Relaxed crystal structures

InTe (C2/m), relaxed in r2SCAN+rVV10:
{"group": "C2/m", "cell": {"a": 18.347, "b": 4.315, "c": 10.975, "beta": 101.52}, "sites": [["In", "4i", 0.1356, 0, 0.9294], ["In", "4i", 0.2494, 0, 0.7976], ["In", "4i", 0.5669, 0, 0.5871], ["Te", "4i", 0.5385, 0, 0.836], ["Te", "4i", 0.1632, 0, 0.5511], ["Te", "4i", 0.8519, 0, 0.8095]]}

InTe (P63/mmc), relaxed in r2SCAN+rVV10:
{"group": "P6_3/mmc", "cell": {"a": 4.307, "c": 17.887}, "sites": [["In", "4f", "1/3", "2/3", 0.1723], ["Te", "4f", "1/3", "2/3", 0.595]]}

In2Te5 (I4/m), relaxed in r2SCAN+rVV10:
{"group": "I4/m", "cell": {"a": 8.105, "c": 7.352}, "sites": [["In", "4d", 0, 0.5, 0.25], ["Te", "2a", 0, 0, 0], ["Te", "8h", 0.3201, 0.1947, 0]]}

InSe (P63/mmc), relaxed in r2SCAN+rVV10:
{"group": "P6_3/mmc", "cell": {"a": 4.017, "c": 16.931}, "sites": [["In", "4f", "1/3", "2/3", 0.1677], ["Se", "4f", "1/3", "2/3", 0.5928]]}
